Relaxed structures: P42/mnm MgF2(101) on Pnma YFeO3(110)

2 cells of MgF2(101) on 1 of YFeO3(110), with [10-1] along [001]; the film is strained by +2.6% and −4.4% in the plane and +0.6% along its normal. The learned potential PET-MAD placed the film on the substrate, for up to three pairs of terminations. DFT then relaxed up to 6 Å on each side of the interface, with the rest of the substrate held and the rest of the film rigid, and the same atoms of each slab alone.

The interface (64 F, 20 Fe, 32 Mg, 60 O and 20 Y atoms), relaxed in r2SCAN+rVV10:
196
Lattice="5.2531 0 0 0 9.4075 0 0 0 56" pbc="T T F"
O 0.538 9.022 6.63
O 3.393 1.252 7.038
Y 2.548 8.656 7.108
O 3.698 6.58 7.183
Fe 5.028 0.721 7.833
Fe 2.511 5.604 8.119
O 1.206 4.359 8.306
Y 2.589 2.501 8.666
O 1.83 7.228 8.854
O 4.13 8.871 9.046
O 1.544 0.527 9.05
O 4.782 2.257 9.078
Y 4.962 6.833 9.133
O 3.693 4.801 9.415
Fe 0.086 3.873 10.022
Fe 2.529 8.58 10.128
O 1.642 2.903 10.722
Y 0.084 0.934 10.887
O 0.578 5.533 10.936
O 3.618 7.202 11.16
O 0.999 8.287 11.287
O 3.18 0.582 11.361
Y 2.74 5.135 11.51
O 4.251 3.189 11.659
Fe 2.627 2.211 12.294
Fe 0 6.915 12.294
O 1.009 1.217 12.918
Y 2.527 8.67 13.103
O 2.045 3.862 13.243
O 4.244 5.559 13.408
O 1.617 6.611 13.428
O 4.672 8.308 13.593
Y 5.154 3.5 13.734
O 3.636 1.546 13.918
Fe 0 0.551 14.542
Fe 2.627 5.255 14.542
O 1.617 8.965 15.166
Y 0.099 7.01 15.35
O 0.582 2.202 15.491
O 3.636 3.899 15.656
O 1.009 4.951 15.676
O 3.208 6.648 15.841
Y 2.726 1.84 15.981
O 4.244 9.293 16.166
Fe 0 3.595 16.79
Fe 2.627 8.299 16.79
O 1.009 7.305 17.414
Y 2.527 5.35 17.598
O 2.045 0.542 17.739
O 4.244 2.24 17.904
O 1.617 3.291 17.924
O 4.672 4.988 18.088
Y 5.154 0.18 18.229
O 3.636 7.633 18.413
Fe 2.627 1.935 19.038
Fe 0 6.639 19.038
O 1.617 5.645 19.662
Y 0.099 3.69 19.846
O 0.582 8.29 19.987
O 3.636 0.58 20.151
O 1.009 1.631 20.171
O 3.208 3.328 20.336
Y 2.726 7.928 20.477
O 4.244 5.974 20.661
Fe 0 0.276 21.285
Fe 2.627 4.979 21.285
O 1.009 3.985 21.91
Y 2.527 2.031 22.094
O 2.045 6.63 22.235
O 4.244 8.327 22.399
O 1.617 9.379 22.419
O 4.672 1.669 22.584
Y 5.154 6.268 22.725
O 3.636 4.314 22.909
Fe 0.009 3.322 23.55
Fe 2.622 8.014 23.561
O 1.64 2.327 24.149
Y 0.081 0.395 24.309
O 0.598 4.982 24.456
O 3.635 6.629 24.561
O 0.984 7.756 24.717
Y 2.727 4.569 24.923
O 3.194 9.393 24.894
O 4.275 2.625 25.175
Fe 5.168 6.327 25.733
Fe 2.67 1.682 25.803
O 0.958 0.715 26.405
O 1.999 3.279 26.706
O 4.197 4.916 26.737
Y 2.339 8.226 26.691
O 1.554 6.156 26.912
O 4.442 7.687 27.056
Y 5.119 2.964 27.406
O 3.627 1.041 27.454
Fe 5.057 9.351 27.722
Fe 2.441 4.734 27.917
O 1.096 8.578 28.74
Y 0.023 6.353 28.755
O 0.837 4.331 28.871
O 3.447 5.389 29.229
F 4.33 2.566 29.703
F 1.606 2.008 30.028
F 4.216 7.653 30.276
F 1.421 6.743 30.463
Mg 0.587 3.545 30.709
Mg 3.192 1.418 30.812
Mg 0.669 8.517 30.821
Mg 3.1 6.014 31.002
F 4.846 0.569 31.486
F 2.182 4.415 31.578
F 4.821 5.122 31.569
F 2.288 9.255 31.583
F 3.266 2.206 32.603
F 0.611 2.792 32.589
F 3.217 6.854 32.738
F 0.573 7.641 32.689
Mg 4.852 1.333 33.366
Mg 2.204 3.662 33.379
Mg 4.884 6.035 33.365
Mg 2.223 8.4 33.403
F 1.21 0.496 34.123
F 3.827 4.542 34.122
F 1.21 5.173 34.127
F 3.828 9.267 34.128
F 4.897 2.209 35.159
F 2.271 2.811 35.166
F 4.891 6.901 35.17
F 2.256 7.542 35.19
Mg 1.24 1.337 35.925
Mg 3.867 3.689 35.926
Mg 1.24 6.041 35.925
Mg 3.867 8.393 35.926
F 2.8 0.433 36.699
F 0.173 4.59 36.697
F 2.8 5.137 36.699
F 0.173 9.294 36.697
F 1.273 2.239 37.695
F 3.903 2.786 37.696
F 1.273 6.943 37.695
F 3.903 7.49 37.696
Mg 2.833 1.337 38.467
Mg 0.207 3.689 38.468
Mg 2.833 6.041 38.467
Mg 0.207 8.393 38.468
F 4.394 0.433 39.241
F 1.767 4.59 39.239
F 4.394 5.137 39.241
F 1.767 9.294 39.239
F 2.866 2.239 40.236
F 0.243 2.786 40.238
F 2.866 6.943 40.236
F 0.243 7.49 40.238
Mg 4.427 1.337 41.009
Mg 1.801 3.689 41.01
Mg 4.427 6.041 41.009
Mg 1.801 8.393 41.01
F 0.735 0.433 41.783
F 3.36 4.59 41.781
F 0.735 5.137 41.783
F 3.36 9.294 41.781
F 4.46 2.239 42.778
F 1.837 2.786 42.78
F 4.46 6.943 42.778
F 1.837 7.49 42.78
Mg 0.768 1.337 43.551
Mg 3.395 3.689 43.552
Mg 0.768 6.041 43.551
Mg 3.395 8.393 43.552
F 2.328 0.433 44.325
F 4.954 4.59 44.323
F 2.328 5.137 44.325
F 4.954 9.294 44.323
F 0.796 2.213 45.344
F 3.423 2.812 45.345
F 0.796 6.917 45.344
F 3.423 7.515 45.345
Mg 2.384 1.353 46.105
Mg 5.011 3.671 46.104
Mg 2.384 6.057 46.105
Mg 5.011 8.375 46.104
F 3.985 0.468 46.805
F 1.358 4.555 46.805
F 3.985 5.171 46.805
F 1.358 9.258 46.805
F 2.45 2.205 47.962
F 5.078 2.82 47.962
F 2.45 6.909 47.962
F 5.078 7.524 47.962
Mg 4.076 1.215 48.607
Mg 1.449 3.809 48.61
Mg 4.076 5.918 48.607
Mg 1.449 8.513 48.61
F 0.358 0.466 49.39
F 2.985 4.559 49.388
F 0.358 5.169 49.39
F 2.985 9.263 49.388

The strained slab of P42/mnm MgF2(101) alone (64 F and 32 Mg atoms), relaxed in r2SCAN+rVV10:
96
Lattice="5.2531 0 0 0 9.4075 0 0 0 33.6" pbc="T T F"
F 1.607 2.197 7.162
F 4.233 2.826 7.162
F 1.607 6.901 7.162
F 4.234 7.53 7.162
Mg 3.152 1.457 7.924
Mg 0.526 3.567 7.924
Mg 3.152 6.16 7.923
Mg 0.526 8.271 7.923
F 4.781 0.468 8.572
F 2.153 4.556 8.572
F 4.781 5.172 8.572
F 2.153 9.26 8.573
F 3.245 2.196 9.734
F 0.618 2.828 9.734
F 3.244 6.9 9.733
F 0.618 7.531 9.734
Mg 4.854 1.316 10.423
Mg 2.228 3.708 10.423
Mg 4.854 6.02 10.423
Mg 2.227 8.411 10.423
F 1.201 0.474 11.18
F 3.828 4.549 11.18
F 1.2 5.177 11.18
F 3.827 9.254 11.18
F 4.88 2.194 12.223
F 2.255 2.829 12.223
F 4.881 6.898 12.223
F 2.254 7.533 12.224
Mg 1.23 1.336 12.979
Mg 3.858 3.688 12.979
Mg 1.23 6.039 12.979
Mg 3.858 8.391 12.979
F 2.791 0.432 13.753
F 0.163 4.589 13.751
F 2.791 5.136 13.753
F 0.163 9.293 13.751
F 1.263 2.238 14.748
F 3.893 2.785 14.75
F 1.263 6.942 14.748
F 3.893 7.489 14.75
Mg 2.824 1.336 15.52
Mg 0.198 3.688 15.521
Mg 2.824 6.039 15.52
Mg 0.198 8.391 15.521
F 4.385 0.432 16.294
F 1.757 4.589 16.293
F 4.385 5.136 16.294
F 1.757 9.293 16.293
F 2.857 2.238 17.29
F 0.234 2.785 17.292
F 2.857 6.942 17.29
F 0.234 7.489 17.292
Mg 4.418 1.336 18.062
Mg 1.792 3.688 18.063
Mg 4.418 6.039 18.062
Mg 1.792 8.391 18.063
F 0.725 0.432 18.836
F 3.351 4.589 18.835
F 0.725 5.136 18.836
F 3.351 9.293 18.835
F 4.451 2.238 19.832
F 1.828 2.785 19.833
F 4.451 6.942 19.832
F 1.828 7.489 19.833
Mg 0.758 1.336 20.604
Mg 3.386 3.688 20.605
Mg 0.758 6.039 20.604
Mg 3.386 8.391 20.605
F 2.319 0.432 21.378
F 4.944 4.589 21.376
F 2.319 5.136 21.378
F 4.944 9.293 21.376
F 0.787 2.212 22.398
F 3.414 2.81 22.398
F 0.787 6.916 22.398
F 3.414 7.514 22.398
Mg 2.375 1.352 23.159
Mg 5.002 3.67 23.157
Mg 2.375 6.056 23.159
Mg 5.002 8.374 23.157
F 3.975 0.466 23.858
F 1.348 4.553 23.859
F 3.975 5.17 23.858
F 1.348 9.257 23.859
F 2.44 2.204 25.015
F 5.068 2.819 25.015
F 2.44 6.908 25.015
F 5.068 7.522 25.015
Mg 4.067 1.213 25.661
Mg 1.439 3.808 25.664
Mg 4.067 5.917 25.661
Mg 1.439 8.511 25.664
F 0.349 0.465 26.444
F 2.976 4.558 26.441
F 0.349 5.168 26.444
F 2.976 9.262 26.441

The interface (64 F, 20 Fe, 32 Mg, 60 O and 20 Y atoms), relaxed in r2SCAN+rVV10:
196
Lattice="5.2531 0 0 0 9.4075 0 0 0 56" pbc="T T F"
O 0.61 1.928 6.656
Y 5.139 4.022 6.668
O 2.923 3.968 6.768
O 4.502 6.119 7.113
Fe 2.839 5.56 7.834
Fe 0.044 0.779 7.908
O 0.977 4.454 8.473
Y 2.405 2.622 8.557
O 2.099 7.083 8.605
O 4.369 8.872 8.805
O 1.621 0.537 8.925
O 4.559 2.222 9.002
Y 5.238 6.773 9.092
O 3.607 4.76 9.411
Fe 2.664 8.552 9.791
Fe 5.207 3.838 10.062
O 1.542 2.841 10.617
Y 0.096 0.847 10.806
O 0.545 5.492 10.938
O 3.674 7.247 11.008
O 1.065 8.214 11.054
O 3.186 0.557 11.205
Y 2.707 5.218 11.403
O 4.205 3.188 11.59
Fe 2.627 2.211 12.165
Fe 0 6.915 12.165
O 1.009 1.217 12.79
Y 2.527 8.67 12.974
O 2.045 3.862 13.115
O 4.244 5.559 13.279
O 1.617 6.611 13.299
O 4.672 8.308 13.464
Y 5.154 3.5 13.605
O 3.636 1.546 13.789
Fe 0 0.551 14.413
Fe 2.627 5.255 14.413
O 1.617 8.965 15.037
Y 0.099 7.01 15.222
O 0.582 2.202 15.363
O 3.636 3.899 15.527
O 1.009 4.951 15.547
O 3.208 6.648 15.712
Y 2.726 1.84 15.853
O 4.244 9.293 16.037
Fe 0 3.595 16.661
Fe 2.627 8.299 16.661
O 1.009 7.305 17.285
Y 2.527 5.35 17.469
O 2.045 0.542 17.61
O 4.244 2.24 17.775
O 1.617 3.291 17.795
O 4.672 4.988 17.959
Y 5.154 0.18 18.1
O 3.636 7.633 18.285
Fe 2.627 1.935 18.909
Fe 0 6.639 18.909
O 1.617 5.645 19.533
Y 0.099 3.69 19.717
O 0.582 8.29 19.858
O 3.636 0.58 20.023
O 1.009 1.631 20.043
O 3.208 3.328 20.207
Y 2.726 7.928 20.348
O 4.244 5.974 20.532
Fe 0 0.276 21.157
Fe 2.627 4.979 21.157
O 1.009 3.985 21.781
Y 2.527 2.031 21.965
O 2.045 6.63 22.106
O 4.244 8.327 22.27
O 1.617 9.379 22.29
O 4.672 1.669 22.455
Y 5.154 6.268 22.596
O 3.636 4.314 22.78
Fe 5.243 3.34 23.403
Fe 2.621 8.002 23.404
O 1.597 2.344 23.998
Y 0.095 0.334 24.167
O 0.56 4.981 24.368
O 3.664 6.694 24.521
O 1.017 7.713 24.546
O 3.199 0.03 24.633
Y 2.703 4.663 24.808
O 4.197 2.696 24.989
Fe 2.624 1.679 25.523
Fe 0.016 6.374 25.807
O 1.04 0.727 26.198
Y 2.589 8.114 26.421
O 1.966 3.308 26.639
O 4.183 4.994 26.689
O 1.719 6.037 26.723
O 4.691 7.798 26.979
O 3.715 0.999 27.113
Y 5.035 2.956 27.071
Fe 0.141 9.366 27.723
Fe 2.632 4.777 27.779
O 1.799 8.683 28.377
O 0.407 1.759 28.806
Y 2.512 1.426 28.872
O 3.392 3.458 28.89
F 1.321 5.017 29.743
F 3.81 5.875 30.012
F 3.976 0.412 30.203
F 1.442 0.217 30.637
Mg 2.926 4.215 30.67
Mg 0.149 1.623 30.808
Mg 0.229 6.231 30.783
Mg 2.869 8.446 30.931
F 1.891 2.58 31.341
F 4.475 3.177 31.477
F 1.839 7.023 31.542
F 4.565 7.76 31.623
F 2.935 4.835 32.568
F 0.312 5.379 32.557
F 2.919 0.047 32.689
F 0.2 0.901 32.698
Mg 1.912 1.62 33.284
Mg 4.517 3.934 33.326
Mg 1.882 6.265 33.377
Mg 4.552 8.686 33.383
F 3.498 2.467 34.078
F 0.903 3.12 34.065
F 3.499 7.16 34.094
F 0.879 7.78 34.097
F 1.933 0.749 35.121
F 4.576 4.823 35.114
F 1.95 5.426 35.146
F 4.566 0.105 35.169
Mg 3.545 1.6 35.891
Mg 0.918 3.952 35.89
Mg 3.545 6.304 35.891
Mg 0.918 8.656 35.89
F 5.104 2.502 36.662
F 2.478 3.049 36.664
F 5.104 7.206 36.662
F 2.478 7.752 36.664
F 0.951 0.151 37.659
F 3.581 0.698 37.661
F 0.951 4.854 37.659
F 3.581 5.402 37.661
Mg 5.139 1.6 38.433
Mg 2.511 3.952 38.432
Mg 5.139 6.304 38.433
Mg 2.511 8.656 38.432
F 1.444 2.502 39.204
F 4.072 3.049 39.206
F 1.444 7.206 39.204
F 4.072 7.752 39.206
F 2.544 0.151 40.201
F 5.174 0.698 40.203
F 2.544 4.854 40.201
F 5.174 5.402 40.203
Mg 1.479 1.6 40.975
Mg 4.105 3.952 40.974
Mg 1.479 6.304 40.975
Mg 4.105 8.656 40.974
F 3.038 2.502 41.746
F 0.413 3.049 41.748
F 3.038 7.206 41.746
F 0.413 7.752 41.748
F 4.138 0.151 42.743
F 1.515 0.698 42.745
F 4.138 4.854 42.743
F 1.515 5.402 42.745
Mg 3.073 1.6 43.516
Mg 0.446 3.952 43.516
Mg 3.073 6.304 43.516
Mg 0.446 8.656 43.516
F 4.632 2.502 44.288
F 2.006 3.049 44.29
F 4.632 7.206 44.288
F 2.006 7.752 44.29
F 0.474 0.125 45.309
F 3.101 0.723 45.309
F 0.474 4.828 45.309
F 3.101 5.426 45.309
Mg 4.689 1.582 46.069
Mg 2.062 3.968 46.07
Mg 4.689 6.286 46.069
Mg 2.062 8.672 46.07
F 1.036 2.466 46.77
F 3.663 3.083 46.77
F 1.036 7.17 46.77
F 3.663 7.786 46.77
F 2.128 0.117 47.927
F 4.756 0.731 47.927
F 2.128 4.82 47.927
F 4.756 5.435 47.927
Mg 1.127 1.72 48.575
Mg 3.754 3.83 48.572
Mg 1.127 6.424 48.575
Mg 3.754 8.533 48.572
F 2.663 2.471 49.353
F 0.036 3.081 49.355
F 2.663 7.174 49.353
F 0.036 7.785 49.355
